Relaxed point defects in Hf2CaN3 (Fddd)

Each is one defect in a periodic cell, named by the atoms that it adds and removes. Nearby atoms may have rearranged, and its site needn't be the most stable one. Unless it was free, the lattice is the bulk crystal's, which may come from another functional.

One N vacancy (Ca16Hf32N47), relaxed in r2SCAN:
95
Lattice="-6.5597 9.2427 0 0 -18.4854 0 0 -13.8641 9.7612" pbc="T T T"
Hf -1.623 -16.174 0.004
N -1.772 -13.871 -0.001
N -1.514 -9.243 0
Hf -1.644 -6.924 0.008
N -1.772 -4.615 0.001
Hf -4.915 -2.314 0.009
N -5.06 0 0
N -1.473 0 0
N -4.793 4.612 0.005
Hf -4.903 6.783 0.016
N -3.211 -11.655 1.543
N -0.078 -11.458 1.549
N -6.468 -7.044 1.535
N -3.356 -6.837 1.539
N -3.199 -2.393 1.549
N -0.068 -2.221 1.549
Ca -0.004 -13.854 1.635
Ca -3.274 -9.248 1.634
Hf -0.003 -9.244 1.629
Ca -0.008 -4.634 1.64
Ca -3.286 -0.001 1.619
N -6.483 2.212 1.551
N -3.351 2.395 1.55
Hf -0.049 -18.493 1.709
Hf -3.261 -13.878 1.651
Hf -3.269 -4.606 1.652
Hf -1.641 -11.557 3.246
Hf -4.918 -6.932 3.241
Hf -4.921 2.31 3.248
N -1.556 -18.575 3.311
Ca -1.64 -16.17 3.261
N -4.846 -13.961 3.339
N -1.715 -13.779 3.332
Ca -4.92 -11.555 3.252
N -1.578 -9.333 3.325
N -4.999 -9.151 3.328
Ca -1.644 -6.931 3.257
N -4.847 -4.709 3.329
N -1.711 -4.535 3.337
Ca -4.921 -2.308 3.253
Hf -1.646 -2.319 3.253
N -4.996 0.094 3.331
Hf -0.007 -23.101 4.879
N -3.148 -20.795 4.883
N -0.136 -20.8 4.884
Hf -3.278 -18.489 4.87
N -6.422 -16.175 4.881
N -3.417 -16.175 4.881
Hf -3.278 -13.861 4.891
N -3.148 -11.555 4.878
N -0.136 -11.55 4.877
Hf -6.553 -9.244 4.902
Hf -3.286 -9.244 4.871
Hf -0.007 -9.248 4.883
N -6.418 -6.932 4.881
N -3.42 -6.932 4.881
Hf -6.553 -4.62 4.859
Hf -3.286 -4.62 4.89
N -1.578 -23.016 6.436
N -1.715 -18.571 6.43
N -4.846 -18.388 6.423
N -4.996 -13.958 6.43
N -1.711 -9.329 6.424
N -4.847 -9.155 6.432
N -4.999 -4.713 6.434
Ca -4.92 -20.794 6.509
Hf -1.641 -20.793 6.516
Hf -4.921 -16.174 6.513
Ca -1.64 -16.18 6.5
N -1.556 -13.775 6.45
Ca -4.921 -11.556 6.508
Hf -1.646 -11.545 6.509
Hf -4.918 -6.932 6.52
Ca -1.644 -6.933 6.504
Ca -0.008 -27.716 8.121
Ca -3.274 -23.102 8.128
Hf -0.003 -23.105 8.132
Hf -3.261 -18.472 8.11
Ca -0.004 -18.496 8.127
Ca -3.286 -13.863 8.142
Hf -0.049 -13.857 8.053
Hf -3.269 -9.258 8.109
N -0.078 -20.892 8.213
N -3.211 -20.694 8.218
N -3.351 -16.259 8.211
N -6.483 -16.076 8.21
N -0.068 -11.643 8.212
N -3.199 -11.471 8.212
N -3.356 -7.027 8.222
N -6.468 -6.82 8.226
Hf -4.903 -20.648 9.745
Hf -1.644 -25.425 9.753
N -4.793 -18.476 9.756
Hf -1.623 -16.175 9.757
Hf -4.915 -11.55 9.752
